Relaxed crystal structures

Ir32N (P-43m), no spin, relaxed in r2SCAN:
{"group": "P-43m", "cell": {"a": 7.747}, "sites": [["N", "1a", 0, 0, 0], ["Ir", "4e", 0.1419, 0.1419, 0.1419], ["Ir", "4e", 0.625, 0.625, 0.625], ["Ir", "12i", 0.1252, 0.1252, 0.6244], ["Ir", "12i", 0.378, 0.378, 0.1246]]}
